Relaxed structures from a DFT study of octafluorocyclobutane adsorbed on bare Cu(111)

They can include metastable forms and reference structures, such as a clean host or a free molecule. Learned potentials proposed many of the starting structures, and made any amorphous part.

A slab (C4Cu64F8), relaxed in r2SCAN+rVV10 with the first 32 atoms held:
76
Lattice="10.07 0 0 -5.035 8.7209 0 0 0 27" pbc="T T F"
Cu 0 1.454 5
Cu 2.518 1.454 5
Cu 5.035 1.454 5
Cu 7.553 1.454 5
Cu -1.259 3.634 5
Cu 1.259 3.634 5
Cu 3.776 3.634 5
Cu 6.294 3.634 5
Cu -2.518 5.814 5
Cu 0 5.814 5
Cu 2.518 5.814 5
Cu 5.035 5.814 5
Cu -3.776 7.994 5
Cu -1.259 7.994 5
Cu 1.259 7.994 5
Cu 3.776 7.994 5
Cu 1.259 0.727 7.056
Cu 3.776 0.727 7.056
Cu 6.294 0.727 7.056
Cu 8.811 0.727 7.056
Cu 0 2.907 7.056
Cu 2.518 2.907 7.056
Cu 5.035 2.907 7.056
Cu 7.553 2.907 7.056
Cu -1.259 5.087 7.056
Cu 1.259 5.087 7.056
Cu 3.776 5.087 7.056
Cu 6.294 5.087 7.056
Cu -2.518 7.267 7.056
Cu 0 7.267 7.056
Cu 2.518 7.267 7.056
Cu 5.035 7.267 7.056
Cu 2.48 0.021 9.098
Cu 4.999 0.021 9.097
Cu 7.516 0.021 9.098
Cu 10.033 0.022 9.097
Cu 1.222 2.202 9.098
Cu 3.739 2.202 9.098
Cu 6.258 2.202 9.097
Cu 8.775 2.202 9.097
Cu -0.036 4.381 9.097
Cu 2.48 4.382 9.098
Cu 4.998 4.382 9.098
Cu 7.517 4.381 9.097
Cu -1.295 6.561 9.098
Cu 1.222 6.561 9.098
Cu 3.74 6.562 9.099
Cu 6.257 6.562 9.098
Cu -0.046 1.48 11.13
Cu 2.47 1.481 11.127
Cu 4.989 1.481 11.121
Cu 7.509 1.481 11.127
Cu -1.304 3.66 11.13
Cu 1.213 3.661 11.13
Cu 3.729 3.663 11.127
Cu 6.249 3.662 11.126
Cu -2.564 5.839 11.127
Cu -0.045 5.839 11.127
Cu 2.472 5.84 11.13
Cu 4.988 5.841 11.131
Cu -3.825 8.02 11.127
Cu -1.305 8.021 11.122
Cu 1.214 8.02 11.127
Cu 3.73 8.021 11.13
F 5.274 2.002 14.095
F -1.548 7.596 14.1
F 2.682 1.411 14.274
F 1.046 8.189 14.265
C 4.936 1.405 15.246
C -1.203 8.194 15.248
C 3.418 0.991 15.307
C 0.314 8.608 15.302
F 5.355 2.133 16.279
F -1.616 7.466 16.285
F 0.908 8.27 16.45
F 2.831 1.329 16.458

A slab (C4Cu64F8), relaxed in r2SCAN+rVV10 with the first 32 atoms held:
76
Lattice="10.07 0 0 -5.035 8.7209 0 0 0 27" pbc="T T F"
Cu 0 1.454 5
Cu 2.518 1.454 5
Cu 5.035 1.454 5
Cu 7.553 1.454 5
Cu -1.259 3.634 5
Cu 1.259 3.634 5
Cu 3.776 3.634 5
Cu 6.294 3.634 5
Cu -2.518 5.814 5
Cu 0 5.814 5
Cu 2.518 5.814 5
Cu 5.035 5.814 5
Cu -3.776 7.994 5
Cu -1.259 7.994 5
Cu 1.259 7.994 5
Cu 3.776 7.994 5
Cu 1.259 0.727 7.056
Cu 3.776 0.727 7.056
Cu 6.294 0.727 7.056
Cu 8.811 0.727 7.056
Cu 0 2.907 7.056
Cu 2.518 2.907 7.056
Cu 5.035 2.907 7.056
Cu 7.553 2.907 7.056
Cu -1.259 5.087 7.056
Cu 1.259 5.087 7.056
Cu 3.776 5.087 7.056
Cu 6.294 5.087 7.056
Cu -2.518 7.267 7.056
Cu 0 7.267 7.056
Cu 2.518 7.267 7.056
Cu 5.035 7.267 7.056
Cu 2.481 0.021 9.098
Cu 4.999 0.021 9.098
Cu 7.516 0.019 9.097
Cu 10.033 0.02 9.096
Cu 1.223 2.201 9.098
Cu 3.74 2.201 9.099
Cu 6.257 2.2 9.098
Cu 8.775 2.199 9.097
Cu -0.035 4.381 9.097
Cu 2.482 4.381 9.098
Cu 4.998 4.381 9.098
Cu 7.515 4.381 9.097
Cu -1.295 6.562 9.098
Cu 1.223 6.562 9.099
Cu 3.739 6.561 9.097
Cu 6.256 6.561 9.097
Cu -0.044 1.477 11.125
Cu 2.472 1.479 11.131
Cu 4.989 1.479 11.131
Cu 7.506 1.477 11.126
Cu -1.304 3.659 11.12
Cu 1.215 3.659 11.127
Cu 3.73 3.659 11.13
Cu 6.247 3.659 11.127
Cu -2.563 5.839 11.123
Cu -0.045 5.84 11.128
Cu 2.472 5.839 11.13
Cu 4.987 5.84 11.127
Cu -3.823 8.021 11.127
Cu -1.304 8.021 11.128
Cu 1.213 8.02 11.13
Cu 3.73 8.019 11.129
F -1.058 2.982 14.089
F -2.921 6.021 14.087
F 6.4 3.469 14.289
F -0.307 5.53 14.306
C -2.574 5.446 15.248
C -1.412 3.551 15.25
C 7.129 3.917 15.314
C -1.046 5.079 15.324
F -0.969 2.82 16.271
F -3.025 6.173 16.269
F 6.559 3.569 16.472
F -0.486 5.424 16.487

A slab (C4Cu64F8), relaxed in r2SCAN+rVV10 with the first 32 atoms held:
76
Lattice="10.07 0 0 -5.035 8.7209 0 0 0 27" pbc="T T F"
Cu 0 1.454 5
Cu 2.518 1.454 5
Cu 5.035 1.454 5
Cu 7.553 1.454 5
Cu -1.259 3.634 5
Cu 1.259 3.634 5
Cu 3.776 3.634 5
Cu 6.294 3.634 5
Cu -2.518 5.814 5
Cu 0 5.814 5
Cu 2.518 5.814 5
Cu 5.035 5.814 5
Cu -3.776 7.994 5
Cu -1.259 7.994 5
Cu 1.259 7.994 5
Cu 3.776 7.994 5
Cu 1.259 0.727 7.056
Cu 3.776 0.727 7.056
Cu 6.294 0.727 7.056
Cu 8.811 0.727 7.056
Cu 0 2.907 7.056
Cu 2.518 2.907 7.056
Cu 5.035 2.907 7.056
Cu 7.553 2.907 7.056
Cu -1.259 5.087 7.056
Cu 1.259 5.087 7.056
Cu 3.776 5.087 7.056
Cu 6.294 5.087 7.056
Cu -2.518 7.267 7.056
Cu 0 7.267 7.056
Cu 2.518 7.267 7.056
Cu 5.035 7.267 7.056
Cu 2.481 0.021 9.097
Cu 4.997 0.022 9.098
Cu 7.515 0.021 9.098
Cu 10.034 0.02 9.096
Cu 1.222 2.2 9.097
Cu 3.74 2.201 9.098
Cu 6.257 2.201 9.098
Cu 8.774 2.201 9.098
Cu -0.038 4.382 9.098
Cu 2.481 4.381 9.098
Cu 4.998 4.381 9.098
Cu 7.514 4.382 9.097
Cu -1.296 6.562 9.098
Cu 1.221 6.563 9.098
Cu 3.74 6.562 9.097
Cu 6.258 6.562 9.097
Cu -0.047 1.478 11.125
Cu 2.472 1.478 11.128
Cu 4.988 1.481 11.13
Cu 7.506 1.48 11.13
Cu -1.308 3.66 11.124
Cu 1.213 3.659 11.122
Cu 3.73 3.66 11.13
Cu 6.247 3.66 11.13
Cu -2.564 5.84 11.129
Cu -0.047 5.841 11.129
Cu 2.471 5.841 11.122
Cu 4.991 5.841 11.126
Cu -3.822 8.021 11.129
Cu -1.305 8.021 11.13
Cu 1.211 8.023 11.127
Cu 3.731 8.023 11.125
F 0.842 3.363 14.113
F 2.696 6.199 14.096
F 0.136 5.429 14.341
F 3.389 4.144 14.433
C 1.02 4.514 14.763
C 2.489 5.072 14.782
C 1.058 4.406 16.329
C 2.386 5.243 16.341
F 1.256 3.146 16.737
F 2.172 6.518 16.689
F 3.391 4.733 17.049
F 0.024 4.943 16.974

A slab (C4Cu64F8), relaxed in r2SCAN+rVV10 with the first 32 atoms held:
76
Lattice="10.07 0 0 -5.035 8.7209 0 0 0 27" pbc="T T F"
Cu 0 1.454 5
Cu 2.518 1.454 5
Cu 5.035 1.454 5
Cu 7.553 1.454 5
Cu -1.259 3.634 5
Cu 1.259 3.634 5
Cu 3.776 3.634 5
Cu 6.294 3.634 5
Cu -2.518 5.814 5
Cu 0 5.814 5
Cu 2.518 5.814 5
Cu 5.035 5.814 5
Cu -3.776 7.994 5
Cu -1.259 7.994 5
Cu 1.259 7.994 5
Cu 3.776 7.994 5
Cu 1.259 0.727 7.056
Cu 3.776 0.727 7.056
Cu 6.294 0.727 7.056
Cu 8.811 0.727 7.056
Cu 0 2.907 7.056
Cu 2.518 2.907 7.056
Cu 5.035 2.907 7.056
Cu 7.553 2.907 7.056
Cu -1.259 5.087 7.056
Cu 1.259 5.087 7.056
Cu 3.776 5.087 7.056
Cu 6.294 5.087 7.056
Cu -2.518 7.267 7.056
Cu 0 7.267 7.056
Cu 2.518 7.267 7.056
Cu 5.035 7.267 7.056
Cu 2.481 0.021 9.098
Cu 4.997 0.022 9.097
Cu 7.517 0.022 9.096
Cu 10.035 0.021 9.097
Cu 1.223 2.201 9.097
Cu 3.739 2.201 9.098
Cu 6.257 2.202 9.098
Cu 8.776 2.201 9.096
Cu -0.037 4.381 9.098
Cu 2.481 4.381 9.098
Cu 4.999 4.381 9.098
Cu 7.516 4.382 9.098
Cu -1.296 6.562 9.098
Cu 1.223 6.561 9.098
Cu 3.74 6.561 9.098
Cu 6.257 6.562 9.097
Cu -0.045 1.48 11.128
Cu 2.472 1.48 11.13
Cu 4.989 1.481 11.129
Cu 7.507 1.482 11.126
Cu -1.306 3.659 11.125
Cu 1.214 3.658 11.127
Cu 3.731 3.66 11.129
Cu 6.247 3.661 11.13
Cu -2.566 5.84 11.126
Cu -0.046 5.84 11.124
Cu 2.473 5.84 11.127
Cu 4.99 5.84 11.129
Cu -3.821 8.021 11.129
Cu -1.304 8.022 11.13
Cu 1.213 8.022 11.12
Cu 3.734 8.021 11.123
F -0.277 5.628 14.07
F 1.976 8.162 14.137
F 2.369 6.008 14.294
F -0.656 7.755 14.454
C 0.098 6.697 14.777
C 1.634 7.03 14.755
C 0.185 6.475 16.33
C 1.627 7.096 16.324
F 0.199 5.175 16.648
F 1.633 8.357 16.772
F 2.57 6.383 16.938
F -0.723 7.119 17.06

A slab (C4Cu64F8), relaxed in rev-vdW-DF2 with the first 32 atoms held:
76
Lattice="10.204 0 0 -5.102 8.8369 0 0 0 27.3591" pbc="T T F"
Cu 0 1.473 5.066
Cu 2.551 1.473 5.066
Cu 5.102 1.473 5.066
Cu 7.653 1.473 5.066
Cu -1.276 3.682 5.066
Cu 1.276 3.682 5.066
Cu 3.826 3.682 5.066
Cu 6.378 3.682 5.066
Cu -2.551 5.891 5.066
Cu 0 5.891 5.066
Cu 2.551 5.891 5.066
Cu 5.102 5.891 5.066
Cu -3.826 8.1 5.066
Cu -1.276 8.1 5.066
Cu 1.276 8.1 5.066
Cu 3.826 8.1 5.066
Cu 1.276 0.737 7.15
Cu 3.826 0.737 7.15
Cu 6.378 0.737 7.15
Cu 8.928 0.737 7.15
Cu 0 2.946 7.15
Cu 2.551 2.946 7.15
Cu 5.102 2.946 7.15
Cu 7.653 2.946 7.15
Cu -1.276 5.155 7.15
Cu 1.276 5.155 7.15
Cu 3.826 5.155 7.15
Cu 6.378 5.155 7.15
Cu -2.551 7.364 7.15
Cu 0 7.364 7.15
Cu 2.552 7.364 7.15
Cu 5.102 7.364 7.15
Cu 2.517 0.019 9.215
Cu 5.07 0.018 9.214
Cu 7.621 0.019 9.216
Cu 10.171 0.019 9.217
Cu 1.242 2.229 9.217
Cu 3.793 2.229 9.215
Cu 6.346 2.229 9.215
Cu 8.896 2.229 9.217
Cu -0.033 4.437 9.217
Cu 2.518 4.438 9.217
Cu 5.069 4.438 9.217
Cu 7.621 4.438 9.216
Cu -1.308 6.646 9.216
Cu 1.243 6.646 9.216
Cu 3.794 6.647 9.217
Cu 6.344 6.647 9.217
Cu -0.039 1.496 11.279
Cu 2.511 1.496 11.275
Cu 5.062 1.496 11.267
Cu 7.615 1.496 11.276
Cu -1.315 3.705 11.278
Cu 1.236 3.705 11.279
Cu 3.786 3.706 11.276
Cu 6.339 3.706 11.275
Cu -2.591 5.914 11.277
Cu -0.039 5.914 11.276
Cu 2.511 5.914 11.279
Cu 5.062 5.915 11.279
Cu -3.867 8.124 11.277
Cu -1.315 8.124 11.269
Cu 1.237 8.123 11.274
Cu 3.787 8.124 11.279
F 5.458 2.093 14.425
F -1.361 7.817 14.445
F 2.853 1.503 14.682
F 1.247 8.411 14.669
C 5.146 1.52 15.606
C -1.035 8.4 15.618
C 5.585 0.002 15.69
C 3.628 1.081 15.697
F 5.574 2.29 16.619
F -1.453 7.636 16.641
F 3.061 1.401 16.877
F 1.062 8.525 16.865

A slab (C4Cu64F8), relaxed in vdW-DF2 with the first 32 atoms held:
76
Lattice="10.6168 0 0 -5.3084 9.1944 0 0 0 28.4661" pbc="T T F"
Cu 0 1.533 5.271
Cu 2.655 1.533 5.271
Cu 5.308 1.533 5.271
Cu 7.963 1.533 5.271
Cu -1.327 3.831 5.271
Cu 1.327 3.831 5.271
Cu 3.981 3.831 5.271
Cu 6.636 3.831 5.271
Cu -2.655 6.13 5.271
Cu 0 6.13 5.271
Cu 2.655 6.13 5.271
Cu 5.308 6.13 5.271
Cu -3.981 8.428 5.271
Cu -1.327 8.428 5.271
Cu 1.327 8.428 5.271
Cu 3.981 8.428 5.271
Cu 1.327 0.766 7.439
Cu 3.981 0.766 7.439
Cu 6.636 0.766 7.439
Cu 9.289 0.766 7.439
Cu 0 3.065 7.439
Cu 2.655 3.065 7.439
Cu 5.308 3.065 7.439
Cu 7.963 3.065 7.439
Cu -1.327 5.363 7.439
Cu 1.327 5.363 7.439
Cu 3.981 5.363 7.439
Cu 6.636 5.363 7.439
Cu -2.655 7.662 7.439
Cu 0 7.662 7.439
Cu 2.655 7.662 7.439
Cu 5.308 7.662 7.439
Cu 2.629 0.013 9.586
Cu 5.287 0.012 9.584
Cu 7.941 0.013 9.588
Cu 10.593 0.013 9.588
Cu 1.304 2.312 9.589
Cu 3.958 2.312 9.587
Cu 6.614 2.312 9.588
Cu 9.268 2.311 9.589
Cu -0.022 4.608 9.588
Cu 2.631 4.609 9.589
Cu 5.286 4.61 9.59
Cu 7.94 4.608 9.589
Cu -1.35 6.906 9.585
Cu 1.305 6.907 9.587
Cu 3.959 6.908 9.59
Cu 6.612 6.908 9.589
Cu -0.022 1.544 11.745
Cu 2.631 1.544 11.74
Cu 5.286 1.544 11.732
Cu 7.942 1.544 11.742
Cu -1.349 3.842 11.745
Cu 1.305 3.842 11.746
Cu 3.959 3.843 11.744
Cu 6.613 3.843 11.743
Cu -2.678 6.14 11.739
Cu -0.022 6.139 11.739
Cu 2.632 6.141 11.745
Cu 5.286 6.141 11.745
Cu -4.005 8.44 11.741
Cu -1.35 8.439 11.725
Cu 1.306 8.439 11.735
Cu 3.959 8.44 11.745
F -1.757 7.735 14.934
F 5.871 1.419 14.972
F 3.174 1.215 15.111
F 0.939 7.934 15.071
C 5.418 0.839 16.124
C -1.301 8.281 16.101
C 0.28 8.451 16.147
C 3.837 0.667 16.17
F 5.949 1.48 17.2
F -1.83 7.608 17.158
F 3.279 1.102 17.335
F 0.842 7.984 17.298
